Relaxed structures from a DFT study of Al(acac)(CH3) adsorbed on Al/Ni-terminated NiAl(110)

They can include metastable forms and reference structures, such as a clean host or a free molecule. Learned potentials proposed many of the starting structures, and made any amorphous part.

A slab (Al33C6H10Ni32O2), relaxed in rev-vdW-DF2 with the first 32 atoms held:
83
Lattice="9.9787 0 0 -3.3262 9.408 0 0 0 25" pbc="T T F"
Ni 0 0 6
Al 2.495 0 6
Ni 4.989 0 6
Al 7.484 0 6
Al -0.832 2.352 6
Ni 1.663 2.352 6
Al 4.158 2.352 6
Ni 6.652 2.352 6
Ni -1.663 4.704 6
Al 0.832 4.704 6
Ni 3.326 4.704 6
Al 5.821 4.704 6
Al -2.495 7.056 6
Ni 0 7.056 6
Al 2.495 7.056 6
Ni 4.989 7.056 6
Al 0.832 1.176 8.037
Ni 3.326 1.176 8.037
Al 5.821 1.176 8.037
Ni 8.316 1.176 8.037
Ni 0 3.528 8.037
Al 2.495 3.528 8.037
Ni 4.989 3.528 8.037
Al 7.484 3.528 8.037
Al -0.832 5.88 8.037
Ni 1.663 5.88 8.037
Al 4.158 5.88 8.037
Ni 6.653 5.88 8.037
Ni -1.663 8.232 8.037
Al 0.832 8.232 8.037
Ni 3.326 8.232 8.037
Al 5.821 8.232 8.037
Ni 9.972 0.002 10.033
Ni 6.654 2.347 10.034
Ni 1.668 2.36 10.032
Ni -1.665 4.711 10.026
Ni 3.327 4.707 10.034
Al 2.488 7.05 10.047
Ni 0.002 7.056 10.035
Ni 4.969 7.059 10.043
Ni 1.67 9.399 10.034
Al 2.488 0.007 10.057
Al -0.827 2.36 10.059
Al 4.16 2.352 10.056
Al 0.832 4.707 10.07
Al 5.822 4.702 10.056
Al 7.478 7.06 10.053
Al 4.153 9.405 10.075
Ni 3.323 1.193 11.98
Ni 8.323 1.195 11.977
Ni 0.001 3.535 11.996
Ni 4.99 3.522 11.985
Ni 1.672 5.9 12
Ni 6.655 5.885 11.974
Ni -1.678 8.232 11.98
Ni 3.27 8.186 12.041
Al 7.484 3.534 12.148
Al 0.799 8.258 12.128
Al 0.833 1.182 12.155
Al 5.821 1.167 12.164
Al 2.492 3.537 12.172
Al -0.835 5.88 12.155
Al 4.174 5.867 12.158
Al 5.804 8.241 12.154
Al 2.838 7.766 14.41
H 6.641 5.563 14.683
H 8.611 1.977 14.899
O 4.17 6.649 15.06
H 0.327 7.994 15.114
H 0.859 6.3 15.186
O 3.523 9.289 15.215
C 5.345 7.043 15.447
C 1.174 7.339 15.379
C 8.083 0.043 15.556
C 5.685 8.395 15.617
C 6.347 5.964 15.675
C 8.497 1.444 15.863
H 6.705 8.627 15.923
H 5.886 5.133 16.228
H 7.247 6.324 16.188
H -0.528 1.496 16.402
H 7.704 1.956 16.426
H 1.355 7.45 16.463

A slab (Al33C6H10Ni32O2), relaxed in rev-vdW-DF2 with the first 32 atoms held:
83
Lattice="9.9787 0 0 -3.3262 9.408 0 0 0 25" pbc="T T F"
Ni 0 0 6
Al 2.495 0 6
Ni 4.989 0 6
Al 7.484 0 6
Al -0.832 2.352 6
Ni 1.663 2.352 6
Al 4.158 2.352 6
Ni 6.652 2.352 6
Ni -1.663 4.704 6
Al 0.832 4.704 6
Ni 3.326 4.704 6
Al 5.821 4.704 6
Al -2.495 7.056 6
Ni 0 7.056 6
Al 2.495 7.056 6
Ni 4.989 7.056 6
Al 0.832 1.176 8.037
Ni 3.326 1.176 8.037
Al 5.821 1.176 8.037
Ni 8.316 1.176 8.037
Ni 0 3.528 8.037
Al 2.495 3.528 8.037
Ni 4.989 3.528 8.037
Al 7.484 3.528 8.037
Al -0.832 5.88 8.037
Ni 1.663 5.88 8.037
Al 4.158 5.88 8.037
Ni 6.653 5.88 8.037
Ni -1.663 8.232 8.037
Al 0.832 8.232 8.037
Ni 3.326 8.232 8.037
Al 5.821 8.232 8.037
Al 7.501 0.016 10.04
Al -0.821 2.348 10.039
Ni 1.685 2.328 10.046
Al 0.823 4.684 10.028
Ni 3.337 4.696 10.017
Al 5.83 4.72 10.022
Ni 8.312 4.688 10.014
Al 7.476 7.041 10.027
Al 2.486 7.052 10.043
Ni 4.976 7.074 10.027
Ni -3.309 9.402 10.027
Al 2.525 0.015 10.122
Al 4.157 2.336 10.086
Ni 6.644 2.348 10.064
Ni 0.001 7.055 10.056
Ni 5.006 0.012 10.157
Ni 5.031 3.625 11.928
Ni 1.647 5.816 11.927
Ni -1.729 8.156 11.942
Ni 8.364 1.193 11.967
Ni -0.001 3.503 11.974
Ni 6.642 5.874 11.968
Ni 3.381 8.219 11.951
Al 2.473 3.558 12.103
Al -0.853 5.833 12.129
Al 4.144 5.912 12.146
Al 0.846 1.152 12.151
Al 5.885 1.21 12.234
Ni 3.351 1.308 12.185
Al 7.508 3.54 12.158
Al 0.789 8.156 12.19
Al 5.814 8.229 12.171
O 5.497 0.962 14.062
C 4.083 1.405 14.141
O 0.993 7.963 14.104
Al 2.763 8.598 14.227
H 4.764 3.481 14.286
C 4.123 2.766 14.828
C 3.235 0.477 14.91
H 3.113 3.199 14.907
C 0.054 8.546 14.955
H -1.287 6.894 15.1
H 2.441 0.933 15.509
H 4.535 2.647 15.849
C -0.727 7.577 15.765
C 3.653 8.164 15.912
H 3.929 7.098 15.951
H 4.577 8.752 16.027
H -0.06 6.953 16.381
H -1.441 8.094 16.42
H 3.004 8.383 16.775

A slab (Al33C6H10Ni32O2), relaxed in rev-vdW-DF2 with the first 32 atoms held:
83
Lattice="9.9787 0 0 -3.3262 9.408 0 0 0 25" pbc="T T F"
Ni 0 0 6
Al 2.495 0 6
Ni 4.989 0 6
Al 7.484 0 6
Al -0.832 2.352 6
Ni 1.663 2.352 6
Al 4.158 2.352 6
Ni 6.652 2.352 6
Ni -1.663 4.704 6
Al 0.832 4.704 6
Ni 3.326 4.704 6
Al 5.821 4.704 6
Al -2.495 7.056 6
Ni 0 7.056 6
Al 2.495 7.056 6
Ni 4.989 7.056 6
Al 0.832 1.176 8.037
Ni 3.326 1.176 8.037
Al 5.821 1.176 8.037
Ni 8.316 1.176 8.037
Ni 0 3.528 8.037
Al 2.495 3.528 8.037
Ni 4.989 3.528 8.037
Al 7.484 3.528 8.037
Al -0.832 5.88 8.037
Ni 1.663 5.88 8.037
Al 4.158 5.88 8.037
Ni 6.653 5.88 8.037
Ni -1.663 8.232 8.037
Al 0.832 8.232 8.037
Ni 3.326 8.232 8.037
Al 5.821 8.232 8.037
Ni 4.99 0.005 10.036
Ni 6.656 2.349 10.028
Ni 1.663 2.351 10.031
Ni 3.322 4.706 10.034
Ni 8.311 4.701 10.035
Ni -0.005 7.061 10.027
Ni 4.99 7.056 10.031
Ni -3.304 9.392 10.05
Al 2.501 0.004 10.059
Al 7.49 0.002 10.058
Al 9.147 2.346 10.058
Al 4.159 2.357 10.063
Al 0.832 4.702 10.057
Al 5.816 4.701 10.063
Al 7.483 7.049 10.058
Al 2.497 7.056 10.058
Ni 3.327 1.186 11.984
Ni 8.317 1.174 11.986
Ni -0.006 3.523 11.986
Ni 4.986 3.529 11.995
Ni 1.663 5.879 11.979
Ni 6.643 5.875 11.984
Ni -1.651 8.224 12.033
Ni 3.33 8.238 11.986
Al -0.831 5.875 12.132
Al 0.838 8.234 12.143
Al 0.832 1.175 12.154
Al 5.823 1.184 12.16
Al 2.492 3.53 12.166
Al 7.477 3.523 12.159
Al 4.154 5.881 12.165
Al 5.822 8.232 12.154
Al -1.307 7.989 14.404
H -0.295 3.629 14.81
H 3.156 8.316 14.756
O 0.447 8.382 14.909
O -1.178 6.209 14.951
H 0.846 0.611 15.485
C -0.17 5.615 15.514
C 1.309 7.598 15.486
H 6.405 8.622 15.482
C -2.526 8.927 15.633
C 2.65 8.197 15.738
C -0.351 4.16 15.784
C 1.044 6.257 15.794
H -1.353 3.969 16.191
H 2.544 9.206 16.161
H 1.836 5.673 16.259
H 0.423 3.755 16.447
H 3.278 7.571 16.383
H -2.259 8.716 16.683

A slab (Al33C6H10Ni32O2), relaxed in rev-vdW-DF2 with the first 32 atoms held:
83
Lattice="9.9787 0 0 -3.3262 9.408 0 0 0 25" pbc="T T F"
Ni 0 0 6
Al 2.495 0 6
Ni 4.989 0 6
Al 7.484 0 6
Al -0.832 2.352 6
Ni 1.663 2.352 6
Al 4.158 2.352 6
Ni 6.652 2.352 6
Ni -1.663 4.704 6
Al 0.832 4.704 6
Ni 3.326 4.704 6
Al 5.821 4.704 6
Al -2.495 7.056 6
Ni 0 7.056 6
Al 2.495 7.056 6
Ni 4.989 7.056 6
Al 0.832 1.176 8.037
Ni 3.326 1.176 8.037
Al 5.821 1.176 8.037
Ni 8.316 1.176 8.037
Ni 0 3.528 8.037
Al 2.495 3.528 8.037
Ni 4.989 3.528 8.037
Al 7.484 3.528 8.037
Al -0.832 5.88 8.037
Ni 1.663 5.88 8.037
Al 4.158 5.88 8.037
Ni 6.653 5.88 8.037
Ni -1.663 8.232 8.037
Al 0.832 8.232 8.037
Ni 3.326 8.232 8.037
Al 5.821 8.232 8.037
Ni 4.98 0.017 10.043
Ni 1.675 2.346 10.035
Ni 6.651 2.351 10.034
Ni 3.328 4.702 10.034
Ni 8.312 4.696 10.031
Ni -0.002 7.06 10.032
Ni 4.984 7.055 10.027
Ni -3.321 9.407 10.034
Al 2.496 0.003 10.072
Al 7.487 -0.001 10.055
Al -0.83 2.349 10.057
Al 4.162 2.358 10.051
Al 0.825 4.706 10.057
Al 5.821 4.703 10.068
Al 7.48 7.048 10.059
Al 2.491 7.059 10.054
Ni 3.345 1.229 12.043
Ni 8.32 1.175 11.985
Ni -0.013 3.524 11.98
Ni 4.98 3.518 11.996
Ni 1.662 5.889 11.981
Ni 6.649 5.875 11.996
Ni -1.675 8.216 11.976
Ni 3.327 8.229 11.973
Al 2.467 3.543 12.133
Al 5.819 8.228 12.148
Al 0.839 1.176 12.163
Al 5.834 1.167 12.159
Al 7.478 3.526 12.172
Al -0.834 5.873 12.152
Al 4.159 5.882 12.158
Al 0.823 8.24 12.153
Al 3.537 1.692 14.425
H 3.691 8.412 14.677
H -2.252 7.505 14.896
O 5.075 0.879 15.071
H 2.39 3.94 15.122
O 2.389 0.477 15.227
H 4.16 4.069 15.215
C 3.308 3.393 15.396
C 1.83 9.046 15.443
C -0.62 8.677 15.549
C 0.709 8.215 15.598
C 3.208 8.525 15.669
H 0.88 7.179 15.886
C -1.759 7.761 15.854
H 3.215 7.553 16.176
H 3.802 9.263 16.227
H -1.438 6.832 16.34
H 3.259 3.181 16.478
H -2.505 8.283 16.471

A slab (Al33C6H10Ni32O2), relaxed in rev-vdW-DF2 with the first 32 atoms held:
83
Lattice="9.9787 0 0 -3.3262 9.408 0 0 0 25" pbc="T T F"
Ni 0 0 6
Al 2.495 0 6
Ni 4.989 0 6
Al 7.484 0 6
Al -0.832 2.352 6
Ni 1.663 2.352 6
Al 4.158 2.352 6
Ni 6.652 2.352 6
Ni -1.663 4.704 6
Al 0.832 4.704 6
Ni 3.326 4.704 6
Al 5.821 4.704 6
Al -2.495 7.056 6
Ni 0 7.056 6
Al 2.495 7.056 6
Ni 4.989 7.056 6
Al 0.832 1.176 8.037
Ni 3.326 1.176 8.037
Al 5.821 1.176 8.037
Ni 8.316 1.176 8.037
Ni 0 3.528 8.037
Al 2.495 3.528 8.037
Ni 4.989 3.528 8.037
Al 7.484 3.528 8.037
Al -0.832 5.88 8.037
Ni 1.663 5.88 8.037
Al 4.158 5.88 8.037
Ni 6.653 5.88 8.037
Ni -1.663 8.232 8.037
Al 0.832 8.232 8.037
Ni 3.326 8.232 8.037
Al 5.821 8.232 8.037
Ni 9.973 0.002 10.032
Ni 6.655 2.348 10.034
Ni 1.669 2.359 10.032
Ni -1.664 4.71 10.027
Ni 3.327 4.706 10.034
Ni 0.002 7.056 10.035
Al 2.489 7.05 10.05
Ni 4.97 7.06 10.043
Ni 1.672 9.399 10.035
Al 2.49 0.006 10.057
Al -0.826 2.36 10.059
Al 4.16 2.352 10.057
Al 0.832 4.705 10.069
Al 5.822 4.702 10.056
Al 7.479 7.059 10.054
Al 4.154 9.406 10.073
Ni 3.325 1.191 11.98
Ni 8.325 1.194 11.976
Ni 0.002 3.534 11.996
Ni 4.991 3.524 11.985
Ni 1.669 5.894 11.997
Ni 6.655 5.883 11.974
Ni -1.674 8.231 11.981
Ni 3.278 8.194 12.043
Al 7.485 3.533 12.149
Al 0.805 8.255 12.131
Al 0.835 1.181 12.153
Al 5.822 1.169 12.163
Al 2.493 3.535 12.172
Al -0.834 5.88 12.157
Al 4.172 5.87 12.159
Al 5.808 8.239 12.153
Al 2.887 7.835 14.42
H 6.613 5.513 14.682
H 8.743 1.986 14.892
O 4.188 6.683 15.07
H 0.378 8.12 15.119
H 0.878 6.417 15.207
O 3.617 9.339 15.222
C 5.377 7.045 15.444
C 1.212 7.452 15.391
C 8.184 0.06 15.55
C 5.758 8.386 15.603
C 6.349 5.938 15.672
C 8.639 1.449 15.855
H 6.787 8.591 15.896
H 5.871 5.131 16.245
H 7.268 6.277 16.165
H -0.373 1.475 16.372
H 7.872 1.976 16.439
H 1.394 7.569 16.474
